Relaxed structures: Pm-3m NiAl(111) on I-43d Bi4Ge3O12(110)

11 cells of NiAl(111) on 2 of Bi4Ge3O12(110), with [2-31] along [001]; the film is strained by +3.1% and −3.3% in the plane and +0.3% along its normal. The learned potential PET-MAD placed the film on the substrate, for up to three pairs of terminations. DFT then relaxed up to 6 Å on each side of the interface, with the rest of the substrate held and the rest of the film rigid, and the same atoms of each slab alone.

The strained slab of Pm-3m NiAl(111) alone (77 Al and 77 Ni atoms), relaxed in r2SCAN+rVV10:
154
Lattice="6.0437 8.5471 0 -12.0874 8.5471 0 0 0 24" pbc="T T F"
Al 1.099 3.301 6.759
Al -2.747 4.856 6.759
Al -6.593 6.41 6.759
Al 0.55 7.187 6.759
Al -10.438 7.963 6.759
Al -3.296 8.74 6.759
Al 3.847 9.518 6.759
Al -7.142 10.294 6.759
Al 0.001 11.072 6.759
Al -3.845 12.625 6.759
Al -7.691 14.179 6.759
Ni 0.195 1.228 7.616
Ni -3.651 2.782 7.616
Ni -0.354 5.113 7.616
Ni -4.2 6.667 7.616
Ni 2.942 7.444 7.616
Ni -8.046 8.221 7.616
Ni -0.904 8.998 7.616
Ni -4.75 10.552 7.616
Ni -8.596 12.106 7.616
Ni -1.453 12.883 7.616
Ni -5.299 14.437 7.616
Al -1.307 3.031 8.286
Al -5.153 4.585 8.286
Al 1.99 5.362 8.286
Al -1.857 6.916 8.286
Al 5.286 7.693 8.286
Al -5.703 8.47 8.287
Al 1.44 9.248 8.286
Al -9.549 10.024 8.286
Al -2.406 10.801 8.286
Al -6.252 12.355 8.287
Al -2.955 14.686 8.286
Ni 1.045 3.286 9.205
Ni -2.8 4.84 9.205
Ni -6.647 6.394 9.205
Ni 0.496 7.171 9.205
Ni -10.492 7.948 9.205
Ni -3.35 8.725 9.205
Ni 3.793 9.502 9.205
Ni -7.196 10.279 9.205
Ni -0.053 11.056 9.205
Ni -3.899 12.61 9.205
Ni -7.745 14.164 9.205
Al 0.079 1.194 10.022
Al -3.767 2.748 10.022
Al -0.47 5.079 10.022
Al -4.316 6.633 10.022
Al 2.826 7.41 10.022
Al -8.162 8.187 10.022
Al -1.02 8.964 10.022
Al -4.866 10.518 10.022
Al -8.712 12.072 10.022
Al -1.569 12.849 10.022
Al -5.415 14.403 10.022
Ni -1.437 2.994 10.832
Ni -5.283 4.548 10.832
Ni 1.86 5.325 10.832
Ni -1.986 6.879 10.832
Ni 5.157 7.656 10.832
Ni -5.832 8.433 10.832
Ni 1.31 9.21 10.832
Ni -9.678 9.987 10.832
Ni -2.536 10.764 10.832
Ni -6.381 12.318 10.832
Ni -3.085 14.649 10.832
Al 0.927 3.238 11.678
Al -2.919 4.792 11.678
Al -6.765 6.346 11.678
Al 0.378 7.123 11.678
Al -10.611 7.9 11.678
Al -3.468 8.677 11.678
Al 3.674 9.455 11.678
Al -7.314 10.231 11.678
Al -0.172 11.008 11.678
Al -4.018 12.562 11.678
Al -7.864 14.116 11.678
Ni -0.013 1.151 12.499
Ni -0.563 5.036 12.499
Ni -4.409 6.59 12.499
Ni 2.734 7.367 12.499
Ni -8.255 8.144 12.499
Ni -1.112 8.921 12.499
Ni -4.958 10.475 12.499
Ni 2.184 11.252 12.499
Ni -8.804 12.029 12.499
Ni -1.662 12.806 12.499
Ni -5.508 14.36 12.499
Al -1.516 2.944 13.348
Al -5.362 4.498 13.348
Al 1.781 5.275 13.348
Al -2.065 6.829 13.348
Al 5.077 7.606 13.348
Al -5.911 8.383 13.348
Al 1.231 9.16 13.348
Al -9.757 9.937 13.348
Al -2.615 10.714 13.348
Al -6.461 12.268 13.348
Al -3.164 14.599 13.348
Ni 0.835 3.185 14.141
Ni -3.01 4.739 14.141
Ni -6.856 6.293 14.141
Ni 0.286 7.07 14.141
Ni -10.703 7.847 14.141
Ni -3.56 8.624 14.141
Ni 3.583 9.401 14.141
Ni -7.406 10.178 14.141
Ni -0.263 10.955 14.141
Ni -4.109 12.509 14.141
Ni -7.955 14.063 14.141
Al -0.108 1.099 14.94
Al -0.658 4.984 14.94
Al -4.504 6.538 14.94
Al 2.639 7.315 14.94
Al -8.35 8.092 14.94
Al -1.207 8.869 14.94
Al -5.053 10.423 14.94
Al 2.089 11.2 14.94
Al -8.899 11.977 14.94
Al -1.756 12.754 14.94
Al -5.603 14.308 14.94
Ni -1.622 2.883 15.842
Ni -5.468 4.437 15.842
Ni 1.675 5.214 15.842
Ni -2.171 6.768 15.842
Ni 4.971 7.545 15.842
Ni -6.017 8.322 15.842
Ni 1.125 9.099 15.842
Ni -9.863 9.876 15.842
Ni -2.721 10.653 15.842
Ni -6.567 12.207 15.842
Ni -3.27 14.538 15.842
Al 0.743 3.139 16.688
Al -3.103 4.693 16.688
Al -6.949 6.247 16.688
Al 0.193 7.024 16.688
Al -10.795 7.801 16.688
Al -3.653 8.578 16.688
Al 3.49 9.355 16.688
Al -7.499 10.132 16.688
Al -0.356 10.909 16.688
Al -4.202 12.463 16.688
Al -8.048 14.017 16.688
Ni -0.218 1.034 17.2
Ni -0.768 4.919 17.2
Ni -4.614 6.473 17.2
Ni 2.529 7.25 17.2
Ni -8.46 8.027 17.2
Ni -1.317 8.804 17.2
Ni -5.163 10.358 17.2
Ni 1.98 11.135 17.2
Ni -9.009 11.912 17.2
Ni -1.866 12.689 17.2
Ni -5.712 14.243 17.2

The interface (77 Al, 40 Bi, 30 Ge, 77 Ni and 120 O atoms), relaxed in r2SCAN+rVV10:
344
Lattice="6.0437 8.5471 0 -12.0874 8.5471 0 0 0 44.8" pbc="T T F"
O -0.522 5.05 7.207
O -3.544 13.597 7.207
Bi -5.965 10.023 7.747
Bi 3.101 10.023 7.747
O -7.763 11.281 7.72
O 1.303 11.281 7.72
O -0.042 2.118 8.092
O -3.064 10.665 8.092
Ge -0.662 3.753 8.315
Ge -3.684 12.3 8.315
Bi -8.584 6.662 8.637
Bi 0.481 6.662 8.637
O -2.263 3.193 8.885
O -5.285 11.74 8.885
O -4.733 8.471 9.023
O 4.332 8.471 9.023
O -7.407 9.155 9.141
O 1.658 9.155 9.141
Ge -8.295 10.718 9.267
Ge 0.77 10.718 9.267
O 0.114 4.722 9.642
O -2.908 13.269 9.642
O -4.045 5.794 9.747
O -9.969 10.768 9.687
O -0.903 10.768 9.687
O -7.066 14.341 9.747
Bi 0.384 0.941 9.803
O -6.779 6.306 9.809
O 2.286 6.306 9.809
Bi -2.638 9.488 9.803
Ge -5.174 7.072 10.012
Ge 3.891 7.072 10.012
O -9.667 7.506 10.301
O -0.602 7.506 10.301
O -7.663 11.444 10.743
O 1.403 11.444 10.743
Bi -3.069 4.375 10.973
Bi -6.091 12.922 10.973
Bi 1.683 4.273 11.128
Bi -1.339 12.82 11.128
O 0.12 2.567 11.384
O -2.902 11.114 11.384
O -5.152 7.711 11.665
O 3.914 7.711 11.665
Ge -0.724 6.911 11.963
Ge -3.746 15.458 11.963
O -2.399 6.494 12.198
O -5.42 15.042 12.198
O 0.231 5.469 12.285
Bi -7.014 9.281 12.257
Bi 2.051 9.281 12.257
O -2.791 14.016 12.285
O -2.442 2.236 12.453
O -5.464 10.783 12.453
O -4.487 4.805 12.654
O -7.509 13.352 12.654
Ge -0.755 2.137 12.87
Ge -3.777 10.684 12.87
O -9.16 8.079 13.111
O -0.094 8.079 13.111
O -0.094 0.56 13.27
O -3.116 9.107 13.27
O 2.07 4.037 13.511
Bi -4.026 7.127 13.48
Bi 5.039 7.127 13.48
O -0.952 12.584 13.511
O -8.114 10.545 13.68
O 0.952 10.545 13.68
Ge -5.288 3.739 13.795
Ge -8.31 12.286 13.795
O -6.138 8.455 14.08
O 2.927 8.455 14.08
O -0.559 3.107 14.32
O -3.581 11.654 14.32
Bi 0.507 4.978 14.721
Bi -10.07 9.251 14.721
Bi -1.005 9.251 14.721
Bi -2.515 13.525 14.721
O -2.07 7.381 15.121
O -5.092 15.928 15.121
O -4.627 4.181 15.361
O -7.649 12.728 15.361
Ge -6.799 8.013 15.646
Ge 2.266 8.013 15.646
O -6.603 6.272 15.761
O 2.463 6.272 15.761
O -8.506 8.31 15.931
O 0.559 8.31 15.931
Bi -2.515 2.853 15.961
Bi -5.537 11.4 15.961
O -1.605 4.834 16.171
O -4.627 13.381 16.171
O 1.417 3.806 16.331
O -1.605 12.353 16.331
Ge -2.266 6.41 16.571
Ge -5.288 14.957 16.571
O -5.95 9.014 16.811
O 3.116 9.014 16.811
O -3.973 6.508 16.971
O -6.995 15.055 16.971
Bi -5.537 4.99 17.181
Bi 3.528 4.99 17.181
O -10.482 9.708 17.212
O -1.417 9.708 17.212
O -0.951 2.276 17.381
O -3.973 10.823 17.381
Ge 0.756 2.671 17.496
Ge -2.266 11.218 17.496
O -3.581 3.442 17.781
O -6.603 11.989 17.781
O -1.417 6.919 18.021
O -4.439 15.466 18.021
Bi -9.074 8.547 18.422
Bi -4.541 8.547 18.422
Bi -0.008 8.547 18.422
Bi 4.524 8.547 18.422
O -5.95 6.919 18.822
O 3.116 6.919 18.822
O 0.952 3.442 19.062
O -2.07 11.989 19.062
Ge -3.777 2.671 19.347
Ge -6.799 11.218 19.347
O -8.506 10.823 19.462
O 0.559 10.823 19.462
O -5.95 9.708 19.631
O 3.116 9.708 19.631
Bi -1.005 4.99 19.662
Bi -4.026 13.537 19.662
O -8.506 6.508 19.872
O 0.559 6.508 19.872
O -10.482 9.014 20.032
O -1.417 9.014 20.032
Ge -6.799 6.399 20.28
Ge 2.253 6.474 20.292
O -6.273 12.401 20.524
O -3.235 3.774 20.591
O -6.174 4.841 20.799
O 2.861 4.906 20.77
O 5.181 8.168 20.791
Bi 1.993 2.881 20.876
Bi -1.052 11.383 20.858
O -2.056 6.196 21.142
O -3.732 8.402 21.05
Ge -11.256 7.965 21.19
O -4.948 14.788 21.191
O -0.171 3.95 21.302
Ge -2.047 7.944 21.282
O -3.202 12.539 21.398
O -6.725 7.483 21.669
O 2.327 7.589 21.694
Bi 3.748 9.282 22.096
Bi -5.166 9.457 22.233
Bi -7.08 13.597 22.153
Bi -3.979 4.791 22.352
O -1.054 8.358 22.69
O -10.443 8.555 22.676
Ge -0.686 3.989 22.981
Ge -3.88 12.463 23.048
O -8.372 12.094 23.131
Bi -8.317 7.523 23.16
O -7.478 9.475 23.244
O 0.929 11.605 23.163
O -5.586 12.64 23.239
O 0.048 2.423 23.339
O -2.38 3.791 23.322
O 4.851 7.845 23.345
O -3.628 10.743 23.407
Bi 0.713 7.473 23.526
O -4.66 7.824 23.499
O 0.027 5.407 23.672
O 2.319 9.288 23.82
O -2.973 13.642 23.98
Ge -7.881 10.862 24.263
Bi -11.38 9.395 24.541
Ge 1.447 10.622 24.535
Ge -5.246 7.303 25.019
Ge 4.553 7.501 25.048
Bi -2.113 9.994 25.143
Bi -1.163 12.926 25.112
O -4.647 5.665 25.204
O -7.036 7.369 25.23
O -9.291 10.229 25.187
O 0.285 9.417 25.332
O 3.248 6.431 25.382
O -6.598 11.102 25.386
O 4.467 9.213 25.544
O -5.909 15.475 25.469
Bi 1.163 4.219 25.946
O -4.139 3.006 25.975
O -4.707 8.469 26.22
Al -4.352 4.673 26.689
Al -7.561 7.439 26.995
Al -9.73 10.28 26.989
Al 3.108 6.003 27.125
Al 0.313 8.938 27.093
Al -6.417 11.498 27.058
Al -5.19 15.137 27.057
Al -0.989 5.323 27.163
Al -3.313 8.063 27.224
Al 4.247 9.762 27.184
Al -2.686 12.061 27.201
Ni -6.861 5.092 27.868
Ni -0.08 2.755 27.957
Ni 0.862 6.641 28.008
Ni -9.562 8.127 28.036
Ni -5.747 8.898 28.022
Ni -1.917 9.773 28.009
Ni 2.008 10.581 27.968
Ni -2.971 5.895 28.139
Ni -8.618 12.158 28.062
Ni -4.723 12.852 28.112
Ni 4.719 7.469 28.245
Al -0.262 11.398 28.622
Al -2.345 3.59 28.709
Al -5.2 6.628 28.74
Al 2.49 8.295 28.669
Al -11.686 9.025 28.668
Al -7.875 9.766 28.747
Al -6.88 13.696 28.693
Al -3.011 14.406 28.658
Al -1.281 7.5 28.795
Al -4.139 10.538 28.773
Al 1.375 4.422 28.873
Ni -4.604 4.337 29.391
Ni -1.821 1.293 29.544
Ni -7.368 7.406 29.483
Ni 0.31 9.158 29.545
Ni 3.041 5.983 29.612
Ni -3.54 8.241 29.587
Ni -10.082 10.591 29.561
Ni -6.295 11.37 29.572
Ni -2.457 12.136 29.582
Ni -5.188 15.259 29.574
Ni -0.8 5.215 29.65
Al -0.204 2.882 30.412
Al -6.808 5.168 30.366
Al 0.855 6.823 30.43
Al -9.541 8.311 30.427
Al -5.756 9.074 30.415
Al -1.895 9.879 30.427
Al 1.991 10.673 30.382
Al -8.487 12.223 30.448
Al -3.01 5.979 30.483
Al 4.721 7.575 30.518
Al -4.646 12.978 30.465
Ni 0.351 0.603 31.216
Ni -2.408 3.69 31.224
Ni -5.208 6.808 31.228
Ni 2.514 8.379 31.191
Ni -7.927 9.96 31.241
Ni -0.222 11.467 31.173
Ni -6.837 13.826 31.212
Ni -2.962 14.565 31.183
Ni 1.387 4.526 31.293
Ni -1.353 7.602 31.257
Ni -4.091 10.693 31.261
Al -4.633 4.488 32.037
Al -1.869 1.397 32.065
Al -0.792 5.295 32.096
Al 3.066 6.077 32.093
Al -7.38 7.608 32.051
Al -3.541 8.39 32.077
Al 0.326 9.181 32.059
Al -10.118 10.727 32.07
Al -6.278 11.507 32.077
Al -2.415 12.274 32.065
Al -5.156 15.377 32.071
Ni -0.226 2.981 32.895
Ni -6.82 5.312 32.895
Ni -2.974 6.089 32.895
Ni 0.872 6.866 32.895
Ni 4.718 7.643 32.895
Ni -9.567 8.42 32.895
Ni -5.721 9.197 32.895
Ni -1.875 9.974 32.895
Ni 1.971 10.751 32.895
Ni -8.468 12.305 32.895
Ni -4.622 13.082 32.895
Al 0.329 0.692 33.744
Al -2.418 3.8 33.744
Al 1.428 4.577 33.744
Al -5.165 6.908 33.744
Al -1.319 7.685 33.744
Al 2.527 8.462 33.744
Al -7.912 10.016 33.744
Al -4.066 10.793 33.744
Al -0.22 11.57 33.744
Al -6.813 13.901 33.744
Al -2.967 14.678 33.744
Ni -1.861 1.503 34.537
Ni -4.608 4.611 34.537
Ni -0.762 5.388 34.537
Ni 3.084 6.165 34.537
Ni -7.355 7.719 34.537
Ni -3.509 8.496 34.537
Ni 0.337 9.273 34.537
Ni -10.102 10.827 34.537
Ni -6.256 11.604 34.537
Ni -2.41 12.381 34.537
Ni -5.158 15.489 34.537
Al -0.209 3.088 35.337
Al -6.802 5.419 35.337
Al -2.956 6.196 35.337
Al 0.89 6.973 35.337
Al 4.736 7.75 35.337
Al -9.549 8.527 35.337
Al -5.703 9.304 35.337
Al -1.857 10.081 35.337
Al 1.989 10.858 35.337
Al -8.45 12.412 35.337
Al -4.604 13.189 35.337
Ni 0.352 0.812 36.239
Ni -2.395 3.92 36.239
Ni 1.451 4.697 36.239
Ni -5.142 7.028 36.239
Ni -1.296 7.805 36.239
Ni 2.55 8.582 36.239
Ni -7.889 10.136 36.239
Ni -4.043 10.913 36.239
Ni -0.197 11.69 36.239
Ni -6.79 14.021 36.239
Ni -2.944 14.798 36.239
Al -1.848 1.606 37.084
Al -4.595 4.714 37.084
Al -0.749 5.491 37.084
Al 3.097 6.268 37.084
Al -7.342 7.822 37.084
Al -3.496 8.599 37.084
Al 0.35 9.376 37.084
Al -10.089 10.93 37.084
Al -6.243 11.707 37.084
Al -2.397 12.484 37.084
Al -5.145 15.592 37.084
Ni -0.184 3.213 37.596
Ni -6.777 5.544 37.596
Ni -2.931 6.321 37.596
Ni 0.915 7.098 37.596
Ni 4.761 7.875 37.596
Ni -9.524 8.652 37.596
Ni -5.678 9.429 37.596
Ni -1.832 10.206 37.596
Ni 2.014 10.983 37.596
Ni -8.425 12.537 37.596
Ni -4.579 13.314 37.596

The interface (77 Al, 40 Bi, 30 Ge, 77 Ni and 120 O atoms), relaxed in r2SCAN+rVV10:
344
Lattice="6.0437 8.5471 0 -12.0874 8.5471 0 0 0 43.2" pbc="T T F"
Bi -3.993 5.189 6.917
O -10.353 8.081 6.89
O -1.287 8.081 6.89
Bi -7.015 13.736 6.917
O -0.347 1.881 7.136
O -3.369 10.428 7.136
O -8.319 12.121 7.115
O 0.747 12.121 7.115
O -5.094 7.096 7.402
O 3.972 7.096 7.402
Bi -8.458 7.351 7.523
Bi 0.608 7.351 7.523
Ge -0.754 3.341 7.847
O -7.598 9.264 7.789
O 1.467 9.264 7.789
Ge -3.775 11.889 7.847
O -2.403 3.804 7.874
O -5.425 12.351 7.874
O 0.282 4.64 8.239
O -2.74 13.187 8.239
Ge -8.303 10.783 8.257
Ge 0.762 10.783 8.257
Bi -11.369 8.974 8.446
Bi -2.303 8.974 8.446
O -9.983 10.585 8.754
O -0.918 10.585 8.754
O -4.206 5.429 9.03
O -7.228 13.976 9.03
Ge -5.346 6.842 9.12
Ge 3.72 6.842 9.12
O -7.016 6.434 9.393
O 2.05 6.434 9.393
O -9.562 7.616 9.375
O -0.497 7.616 9.375
O -7.473 11.208 9.771
O 1.593 11.208 9.771
Bi 1.54 4.257 10.034
Bi -1.481 12.804 10.034
O -0.164 2.74 10.284
Bi -2.911 4.168 10.288
O -3.186 11.287 10.284
Bi -5.933 12.715 10.288
O -4.9 7.857 10.467
O 4.165 7.857 10.467
Ge -0.712 6.901 10.957
Ge -3.733 15.449 10.957
O -2.402 6.498 11.142
O -5.423 15.045 11.142
O 0.082 5.369 11.234
Bi -7.067 9.255 11.225
Bi 1.999 9.255 11.225
O -2.94 13.916 11.234
O -2.504 2.21 11.626
O -5.525 10.757 11.626
O -4.464 4.797 11.657
O -7.486 13.344 11.657
Ge -0.755 2.137 11.842
Ge -3.777 10.684 11.842
O -9.16 8.079 12.082
O -0.094 8.079 12.082
O -0.094 0.56 12.242
O -3.116 9.107 12.242
O 2.07 4.037 12.482
Bi -4.026 7.127 12.452
Bi 5.039 7.127 12.452
O -0.952 12.584 12.482
O -8.114 10.545 12.652
O 0.952 10.545 12.652
Ge -5.288 3.739 12.767
Ge -8.31 12.286 12.767
O -6.138 8.455 13.052
O 2.927 8.455 13.052
O -0.559 3.107 13.292
O -3.581 11.654 13.292
Bi 0.507 4.978 13.692
Bi -10.07 9.251 13.692
Bi -1.005 9.251 13.692
Bi -2.515 13.525 13.692
O -2.07 7.381 14.093
O -5.092 15.928 14.093
O -4.627 4.181 14.333
O -7.649 12.728 14.333
Ge -6.799 8.013 14.617
Ge 2.266 8.013 14.617
O -6.603 6.272 14.733
O 2.463 6.272 14.733
Bi -2.515 2.853 14.933
O -8.506 8.31 14.902
O 0.559 8.31 14.902
Bi -5.537 11.4 14.933
O -1.605 4.834 15.143
O -4.627 13.381 15.143
O 1.417 3.806 15.302
O -1.605 12.353 15.302
Ge -2.266 6.41 15.543
Ge -5.288 14.957 15.543
O -5.95 9.014 15.783
O 3.116 9.014 15.783
O -3.973 6.508 15.943
O -6.995 15.055 15.943
Bi -5.537 4.99 16.153
Bi 3.528 4.99 16.153
O -10.482 9.708 16.183
O -1.417 9.708 16.183
O -0.951 2.276 16.353
O -3.973 10.823 16.353
Ge 0.756 2.671 16.468
Ge -2.266 11.218 16.468
O -3.581 3.442 16.753
O -6.603 11.989 16.753
O -1.417 6.919 16.993
O -4.439 15.466 16.993
Bi -9.074 8.547 17.393
Bi -4.541 8.547 17.393
Bi -0.008 8.547 17.393
Bi 4.524 8.547 17.393
O -5.95 6.919 17.794
O 3.116 6.919 17.794
O 0.952 3.442 18.034
O -2.07 11.989 18.034
Ge -3.777 2.671 18.319
Ge -6.799 11.218 18.319
O -8.506 10.823 18.434
O 0.559 10.823 18.434
Bi -1.005 4.99 18.634
O -5.95 9.708 18.603
O 3.116 9.708 18.603
Bi -4.026 13.537 18.634
O -8.506 6.508 18.844
O 0.559 6.508 18.844
O -10.482 9.014 19.003
O -1.417 9.014 19.003
Ge 2.268 6.383 19.24
Ge -6.805 6.43 19.261
O -3.25 3.903 19.416
O -6.131 12.285 19.526
O 2.979 4.81 19.551
O -6.118 4.861 19.698
Bi -10.049 11.423 19.849
Bi -1.027 11.398 19.849
O 5.114 8.229 19.894
O -3.918 8.337 19.859
O -2.159 6.225 19.994
O -5.034 14.817 20.026
Ge -11.304 7.997 20.169
Ge -2.215 7.96 20.16
O 0.04 4.358 20.418
O -2.978 12.818 20.519
O 2.519 7.278 20.721
O -6.644 7.448 20.695
Bi -5.443 9.267 21.045
Bi -4.11 4.875 21.103
Bi 3.503 9.158 21.093
Bi -7.047 13.544 21.115
O -0.295 2.017 21.739
O -1.467 8.264 21.727
O 0.798 11.64 21.704
Ge -0.746 3.707 21.831
O -10.651 8.365 21.781
O -8.303 11.967 21.787
O -2.504 3.604 21.92
O -3.331 10.506 21.967
O -7.941 9.435 22.107
Ge -3.608 12.248 22.066
O -5.333 12.567 22.23
Bi -8.457 7.459 22.455
O -4.466 8.004 22.558
O 1.528 9.019 22.58
Bi 0.684 6.9 22.701
O 4.529 8.186 22.773
Ge 0.901 10.558 23.088
Ge -8.3 10.838 23.127
O -0.312 4.676 23.213
Bi -2.495 9.129 23.419
Bi 0.398 0.86 23.45
O -2.857 12.943 23.502
O -7.174 13.982 23.473
O -0.67 10.373 23.849
O -9.911 10.97 23.823
O 2.447 6.529 23.869
Bi -4.99 14.347 23.911
O -4.875 5.697 24.041
O -6.897 7.629 23.994
Ge 4.206 6.971 24.071
Ge -5.118 7.477 24.166
Bi -2.479 4.517 24.298
O -7.023 10.854 24.377
O 1.901 11.17 24.439
O -9.409 8.229 24.461
O -0.357 7.309 24.579
Ni -3.19 12.813 25.467
Ni -7.888 7.876 25.621
Ni -2.308 2.145 25.697
Ni 1.567 2.638 25.65
Ni -5.313 5.031 25.718
Ni -0.511 9.954 25.738
Ni -7.007 12.337 25.675
Ni -6.062 15.958 25.733
Ni 2.53 6.676 25.803
Ni -4.179 8.908 25.755
Ni -1.317 6.098 25.858
Al -6.435 9.899 25.856
Al -10.062 8.818 26.097
Al 0.364 7.721 26.194
Al 1.405 11.322 26.217
Al -0.603 3.627 26.383
Al -7.463 5.721 26.383
Al -3.555 6.71 26.438
Al 4.05 8.39 26.438
Al -2.603 10.649 26.441
Al 2.939 4.423 26.451
Al -5.234 13.67 26.552
Ni -0.139 1.235 27.103
Ni -4.804 11.25 27.12
Ni -2.919 4.405 27.183
Ni -5.842 7.493 27.184
Ni -8.523 10.617 27.232
Ni -0.78 12.131 27.235
Ni 0.816 5.316 27.294
Ni -1.945 8.339 27.284
Ni 1.954 9.148 27.262
Ni -7.451 14.469 27.3
Ni -3.529 15.213 27.266
Al -2.38 2.14 28.04
Al 1.389 2.908 28.041
Al -5.193 5.198 28.049
Al -7.964 8.335 27.967
Al -6.892 12.203 28.049
Al -3.059 12.896 27.983
Al -1.381 6.035 28.143
Al 2.492 6.835 28.116
Al -4.16 9.099 28.094
Al -0.253 9.887 28.06
Al -5.728 16.081 28.063
Ni 0.279 7.616 28.848
Ni -10.134 9.134 28.825
Ni -6.356 9.909 28.828
Ni 1.439 11.452 28.838
Ni -0.789 3.737 28.906
Ni 3.012 4.494 28.942
Ni -7.426 5.985 28.882
Ni -3.614 6.834 28.895
Ni 4.185 8.378 28.906
Ni -2.447 10.686 28.92
Ni -5.203 13.8 28.946
Al -0.225 1.405 29.669
Al -3.004 4.506 29.697
Al 0.84 5.31 29.726
Al -9.589 6.837 29.7
Al -5.79 7.607 29.68
Al -1.912 8.386 29.72
Al 1.964 9.171 29.706
Al -8.511 10.721 29.695
Al -4.676 11.469 29.662
Al -0.787 12.258 29.694
Al -7.391 14.609 29.723
Ni -2.433 2.207 30.516
Ni 1.391 2.996 30.51
Ni -5.202 5.31 30.504
Ni 2.503 6.864 30.541
Ni -7.949 8.427 30.472
Ni -4.112 9.187 30.525
Ni -0.24 9.954 30.515
Ni -6.847 12.298 30.518
Ni -3.004 13.057 30.485
Ni -5.741 16.205 30.527
Ni -1.35 6.087 30.564
Al -0.798 3.79 31.355
Al 3.049 4.567 31.355
Al -7.391 6.121 31.355
Al -3.545 6.898 31.355
Al 0.301 7.675 31.355
Al 4.147 8.452 31.355
Al -10.138 9.229 31.355
Al -6.292 10.006 31.355
Al -2.446 10.783 31.355
Al 1.4 11.56 31.355
Al -5.193 13.891 31.355
Ni -0.239 1.495 32.193
Ni -2.986 4.603 32.193
Ni 0.86 5.38 32.193
Ni -9.579 6.934 32.193
Ni -5.733 7.711 32.193
Ni -1.887 8.488 32.193
Ni 1.959 9.265 32.193
Ni -8.48 10.819 32.193
Ni -4.634 11.596 32.193
Ni -0.788 12.373 32.193
Ni -7.381 14.704 32.193
Al -2.428 2.309 33.009
Al 1.418 3.086 33.009
Al -5.176 5.417 33.009
Al -1.329 6.194 33.009
Al 2.517 6.971 33.009
Al -7.923 8.525 33.009
Al -4.077 9.302 33.009
Al -0.231 10.079 33.009
Al -6.824 12.41 33.009
Al -2.978 13.187 33.009
Al -5.725 16.295 33.009
Ni -0.769 3.914 33.804
Ni 3.077 4.691 33.804
Ni -7.362 6.245 33.804
Ni -3.516 7.022 33.804
Ni 0.33 7.799 33.804
Ni 4.176 8.576 33.804
Ni -10.109 9.353 33.804
Ni -6.263 10.13 33.804
Ni -2.417 10.907 33.804
Ni 1.429 11.684 33.804
Ni -5.164 14.015 33.804
Al -0.214 1.597 34.739
Al -2.962 4.705 34.739
Al 0.884 5.482 34.739
Al -9.555 7.036 34.739
Al -5.709 7.813 34.739
Al -1.863 8.59 34.739
Al 1.983 9.367 34.739
Al -8.456 10.921 34.739
Al -4.61 11.698 34.739
Al -0.764 12.475 34.739
Al -7.357 14.806 34.739
Ni -2.406 2.393 35.43
Ni 1.44 3.17 35.43
Ni -5.153 5.501 35.43
Ni -1.307 6.278 35.43
Ni 2.539 7.055 35.43
Ni -7.9 8.609 35.43
Ni -4.054 9.386 35.43
Ni -0.208 10.163 35.43
Ni -6.801 12.494 35.43
Ni -2.955 13.271 35.43
Ni -5.702 16.379 35.43
Al -0.757 3.959 36.248
Al 3.089 4.736 36.248
Al -7.35 6.29 36.248
Al -3.504 7.067 36.248
Al 0.342 7.844 36.248
Al 4.188 8.621 36.248
Al -10.097 9.398 36.248
Al -6.251 10.175 36.248
Al -2.405 10.952 36.248
Al 1.441 11.729 36.248
Al -5.152 14.06 36.248
